Relaxed structures from a DFT study of a free-standing 0.92 nm thick (111) film of TiAl (P4/mmm); indices of the four-atom cell, 4 atomic layers

They can include metastable forms, forms that only their symmetry keeps from distorting, and reference structures, such as a clean host or a free molecule. Many lattices were held, and may come from another functional.

A film (4 Al and 4 Ti atoms), relaxed in PBEsol:
8
Lattice="2.8119 0 0 0 4.9412 0 0 0 21.9" pbc="T T F"
Al 0 1.836 7.462
Ti 1.406 4.303 7.592
Ti 1.406 0.885 9.821
Al 0 3.355 9.792
Ti 1.406 2.456 12.079
Al 0 4.927 12.108
Ti 1.406 3.979 14.308
Al 0 1.505 14.438

A film (4 Al and 4 Ti atoms), relaxed in r2SCAN:
8
Lattice="2.8119 0 0 0 4.9412 0 0 0 21.9" pbc="T T F"
Al 0 1.814 7.439
Ti 1.406 4.278 7.545
Ti 1.406 0.875 9.815
Al 0 3.349 9.779
Ti 1.406 2.466 12.085
Al 0 4.933 12.121
Ti 1.406 4.005 14.355
Al 0 1.527 14.461

A film (4 Al and 4 Ti atoms, net moment 3.8 μB), relaxed in r2SCAN:
8
Lattice="2.8119 0 0 0 4.9412 0 0 0 21.9" pbc="T T F"
Al 0 1.835 7.413
Ti 1.406 4.282 7.555
Ti 1.406 0.839 9.794
Al 0 3.325 9.785
Al 0 0.016 12.115
Ti 1.406 2.502 12.106
Ti 1.406 4 14.345
Al 0 1.506 14.487
